Relaxed structures: P63/mmc Ti2AlC(0001) on P63/mmc Nb2AlC(0001)

1 cell of Ti2AlC(0001) on 1 of Nb2AlC(0001), with [1-210] along [11-20]; the film is strained by +1.5% and +1.5% in the plane and −0.7% along its normal. The learned potential PET-MAD placed the film on the substrate, for up to three pairs of terminations. DFT then relaxed up to 6 Å on each side of the interface, with the rest of the substrate held and the rest of the film rigid, and the same atoms of each slab alone.

The interface (4 Al, 4 C, 4 Nb and 4 Ti atoms), relaxed in r2SCAN+rVV10:
16
Lattice="3.0966 0 0 -1.5483 2.6817 0 0 0 40.32" pbc="T T F"
Al 0.005 1.786 7.44
Nb 1.547 0.892 9.656
C 3.096 0 10.892
Nb 0 1.788 12.145
Al 1.548 0.894 14.375
Nb 0.017 1.769 16.61
C -1.518 2.653 17.876
Nb 1.591 0.856 19.116
Ti -0.256 1.911 21.583
C 2.849 0.117 22.784
Ti 1.302 1.01 23.9
Al -0.232 1.893 26.176
Ti 1.317 0.999 28.41
C 2.865 0.105 29.545
Ti -0.231 1.893 30.697
Al 1.32 1.003 32.913

The strained slab of P63/mmc Ti2AlC(0001) alone (2 Al, 2 C and 4 Ti atoms), relaxed in r2SCAN+rVV10:
8
Lattice="3.0966 0 0 -1.5483 2.6817 0 0 0 25.6" pbc="T T F"
Ti 0.007 1.748 7.168
C 1.556 2.641 8.265
Ti 1.555 0.854 9.43
Al 0.012 1.745 11.68
Ti 1.562 0.851 13.914
C 1.561 2.639 15.049
Ti 0.013 1.745 16.201
Al 1.565 0.855 18.417

The interface (4 Al, 4 C, 4 Nb and 4 Ti atoms), relaxed in r2SCAN+rVV10:
16
Lattice="3.0966 0 0 -1.5483 2.6817 0 0 0 38.4" pbc="T T F"
Al 0.005 1.786 6.646
Nb 1.547 0.892 8.861
C 3.096 0 10.098
Nb 0 1.788 11.35
Al 1.548 0.894 13.581
Nb -0.01 1.793 15.816
C 3.095 0 17.067
Nb 1.555 0.889 18.307
Al 0.001 1.787 20.56
Ti 1.549 0.893 22.8
C -1.547 2.68 23.942
Ti 0.002 1.786 25.07
Al 1.546 0.893 27.342
Ti 0.001 1.788 29.587
C 0.001 0 30.727
Ti 1.548 0.893 31.848

The strained slab of P63/mmc Ti2AlC(0001) alone (2 Al, 2 C and 4 Ti atoms), relaxed in r2SCAN+rVV10:
8
Lattice="3.0966 0 0 -1.5483 2.6817 0 0 0 25.6" pbc="T T F"
Al 0.006 1.781 7.17
Ti 1.55 0.89 9.371
C 1.549 2.678 10.524
Ti 0.001 1.784 11.642
Al 1.548 0.89 13.915
Ti 0.002 1.785 16.16
C -1.546 2.679 17.3
Ti 1.55 0.89 18.42

The interface (4 Al, 4 C, 4 Nb and 4 Ti atoms), relaxed in r2SCAN+rVV10:
16
Lattice="3.0966 0 0 -1.5483 2.6817 0 0 0 38.4" pbc="T T F"
Nb 0.003 1.786 6.669
C -1.546 2.679 7.839
Nb 1.553 0.893 9.091
Al 0 1.788 11.327
Nb 1.558 0.888 13.56
C -1.548 2.68 14.809
Nb -0.007 1.79 16.045
Al 1.549 0.892 18.303
Ti 0.003 1.784 20.54
C 1.549 2.678 21.683
Ti 1.548 0.891 22.812
Al 0.005 1.781 25.082
Ti 1.554 0.888 27.315
C -1.542 2.676 28.451
Ti 0.006 1.782 29.602
Al 1.558 0.892 31.819
